Relaxed surfaces of TiPd3 (P63/mmc)

Miller indices refer to the conventional cell with roughly a = 5.5 Å, c = 9.0 Å. A slab's termination, or an adsorbate's site, needn't be the most stable one. Unless it was free, the lattice is the bulk crystal's, which may come from another functional.

A (0001) slab (24 Pd and 8 Ti atoms), relaxed in r2SCAN with the first 16 atoms held:
32
Lattice="5.506 0 0 -2.753 4.7683 0 0 0 30.4384" pbc="T T F"
Pd 1.374 0.793 11.847
Pd 4.132 0.793 11.847
Ti 0 3.179 11.847
Pd 2.753 3.181 11.847
Ti 0 0 14.095
Pd 2.753 0 14.095
Pd -1.377 2.384 14.095
Pd 1.377 2.384 14.095
Pd 0 1.587 16.343
Ti 2.753 1.589 16.343
Pd -1.379 3.975 16.343
Pd 1.379 3.975 16.343
Ti 0 0 18.592
Pd 2.753 0 18.592
Pd -1.377 2.384 18.592
Pd 1.377 2.384 18.592
Pd 0 1.565 7.353
Pd -1.397 3.986 7.353
Pd 1.397 3.986 7.353
Ti 2.753 1.589 7.521
Ti 0 0 9.473
Pd -1.37 2.388 9.612
Pd 1.37 2.388 9.612
Pd 0 4.76 9.612
Pd 1.377 0.795 20.824
Pd 4.129 0.795 20.824
Pd 2.753 3.178 20.824
Ti 0 3.179 21.046
Ti 0 0 22.854
Pd -1.354 2.397 23.112
Pd 1.354 2.397 23.112
Pd 0 4.743 23.112

A (10-10) slab (36 Pd and 12 Ti atoms), relaxed in r2SCAN with the first 16 atoms held:
48
Lattice="5.506 0 0 0 8.9934 0 0 0 28.2116" pbc="T T F"
Pd 1.374 2.248 12.118
Pd 4.132 2.248 12.118
Ti 0 0 12.912
Pd 2.753 0 12.912
Ti 0 4.497 12.912
Pd 2.753 4.497 12.912
Pd 1.374 6.745 13.705
Pd 4.132 6.745 13.705
Pd 0 2.248 14.499
Ti 2.753 2.248 14.501
Pd 1.377 0 15.296
Pd 4.13 0 15.296
Pd 1.377 4.497 15.296
Pd 4.13 4.497 15.296
Ti 0 6.745 16.091
Pd 2.753 6.745 16.093
Pd 1.386 2.248 7.346
Pd 4.12 2.248 7.346
Pd 0 0.038 8.11
Pd 0 4.459 8.11
Ti 2.753 0.067 8.333
Ti 2.753 4.429 8.333
Pd 1.392 6.745 8.863
Pd 4.114 6.745 8.863
Ti 0 2.248 9.539
Pd 2.753 2.248 9.767
Pd 1.369 4.504 10.539
Pd 4.137 4.504 10.539
Pd 1.369 8.986 10.539
Pd 4.137 8.986 10.539
Ti 2.753 6.745 11.136
Pd 0 6.745 11.319
Pd 1.38 2.248 16.904
Pd 4.126 2.248 16.904
Pd 0 0.001 17.671
Pd 0 4.496 17.671
Ti 2.753 0.03 17.795
Ti 2.753 4.467 17.795
Pd 1.386 6.745 18.452
Pd 4.12 6.745 18.452
Ti 0 2.248 19.195
Pd 2.753 2.248 19.368
Pd 1.39 0.036 20.059
Pd 4.116 0.036 20.059
Pd 1.39 4.461 20.059
Pd 4.116 4.461 20.059
Ti 2.753 6.745 20.585
Pd 0 6.745 20.782

A (10-11) slab (36 Pd and 12 Ti atoms), relaxed in r2SCAN with the first 16 atoms held:
48
Lattice="5.506 0 0 2.753 10.1793 0 0 0 25.9353" pbc="T T F"
Ti 2.753 2.236 11.563
Pd 5.506 2.235 11.565
Pd 1.377 4.595 11.914
Pd 4.13 4.595 11.914
Ti 2.753 9.685 11.914
Pd 5.506 9.685 11.914
Pd 2.753 6.955 12.263
Ti 5.506 6.954 12.265
Pd 1.374 1.12 13.668
Pd 4.132 1.12 13.668
Pd 2.753 3.478 14.02
Ti 5.506 3.478 14.02
Pd 4.13 8.568 14.02
Pd 6.883 8.568 14.02
Pd 4.132 5.836 14.373
Pd 6.88 5.836 14.373
Pd 2.753 4.445 7.342
Ti 5.506 4.515 7.541
Pd 4.114 6.81 7.648
Pd 6.898 6.81 7.648
Pd 5.506 1.762 7.667
Ti 2.753 1.74 7.871
Pd 5.506 9.249 8.016
Ti 2.753 9.143 8.145
Pd 1.376 3.35 9.44
Pd 4.13 3.35 9.44
Ti 2.753 5.776 9.671
Pd 1.372 0.623 9.781
Pd 4.134 0.623 9.781
Pd 5.506 5.724 9.807
Pd 4.125 8.082 10.139
Pd 6.887 8.082 10.139
Pd 5.506 10.168 15.768
Ti 2.753 10.141 15.942
Pd 1.367 2.348 16.098
Pd 4.139 2.348 16.098
Pd 2.753 7.474 16.13
Ti 5.506 7.391 16.199
Pd 5.506 4.692 16.461
Ti 2.753 4.748 16.677
Pd 4.126 9.074 17.905
Pd 6.886 9.074 17.905
Ti 2.753 1.241 18.007
Pd 5.506 1.198 18.229
Pd 4.127 6.322 18.182
Pd 6.885 6.322 18.182
Pd 1.397 3.534 18.54
Pd 4.109 3.534 18.54

A (20-21) slab (60 Pd and 20 Ti atoms), relaxed in r2SCAN with the first 32 atoms held:
80
Lattice="5.506 0 0 2.753 18.6081 0 0 0 25.2651" pbc="T T F"
Ti 2.753 3.125 11.001
Pd 5.506 3.125 11.001
Pd 4.13 12.429 11.001
Pd 6.883 12.429 11.001
Pd 2.753 0.545 11.959
Ti 5.506 0.544 11.962
Pd 4.127 9.848 11.963
Pd 6.885 9.848 11.963
Ti 2.753 7.471 12.154
Pd 5.506 7.471 12.154
Pd 4.13 16.775 12.154
Pd 6.883 16.775 12.154
Pd 1.379 5.095 12.344
Pd 4.127 5.095 12.344
Pd 2.753 14.398 12.348
Ti 5.506 14.398 12.346
Pd 1.377 2.514 13.306
Pd 4.13 2.514 13.306
Ti 2.753 11.818 13.306
Pd 5.506 11.818 13.306
Pd 2.753 9.238 14.264
Ti 5.506 9.237 14.266
Pd 4.127 18.541 14.267
Pd 6.885 18.541 14.267
Pd 1.377 6.86 14.458
Pd 4.13 6.86 14.458
Ti 2.753 16.164 14.458
Pd 5.506 16.164 14.458
Pd 4.127 13.788 14.649
Pd 6.885 13.788 14.649
Ti 2.753 4.483 14.65
Pd 5.506 4.483 14.653
Pd 5.506 1.684 7.42
Pd 4.122 11.126 7.404
Pd 6.89 11.126 7.404
Pd 4.152 17.888 7.529
Pd 6.86 17.888 7.529
Ti 2.753 1.74 7.63
Pd 2.753 8.771 7.551
Pd 5.506 15.504 7.732
Pd 1.354 6.388 7.773
Pd 4.152 6.388 7.773
Ti 5.506 8.689 7.769
Ti 2.753 15.687 7.905
Pd 2.753 13.221 8.499
Pd 1.391 3.727 8.646
Pd 4.115 3.727 8.646
Ti 5.506 12.967 8.781
Ti 2.753 10.479 9.504
Pd 1.382 1.127 9.681
Pd 4.124 1.127 9.681
Pd 5.506 10.445 9.689
Ti 5.506 17.358 9.705
Ti 5.506 5.7 9.894
Pd 1.396 8.085 9.887
Pd 4.11 8.085 9.887
Pd 2.753 17.373 9.871
Pd 2.753 5.682 10.042
Pd 4.133 14.991 10.05
Pd 6.879 14.991 10.05
Pd 2.753 1.947 15.584
Pd 4.129 11.2 15.568
Pd 6.883 11.2 15.568
Ti 5.506 1.86 15.657
Ti 5.506 17.989 16.486
Ti 5.506 6.184 16.575
Pd 1.371 8.629 16.619
Pd 4.135 8.629 16.619
Pd 2.753 17.831 16.602
Pd 2.753 6.211 16.745
Ti 2.753 13.221 16.803
Pd 4.114 15.524 16.769
Pd 6.898 15.524 16.769
Pd 1.386 3.898 16.946
Pd 4.12 3.898 16.946
Pd 5.506 13.057 17.01
Ti 5.506 10.509 17.614
Pd 1.385 1.22 17.766
Pd 4.121 1.22 17.766
Pd 2.753 10.879 17.86
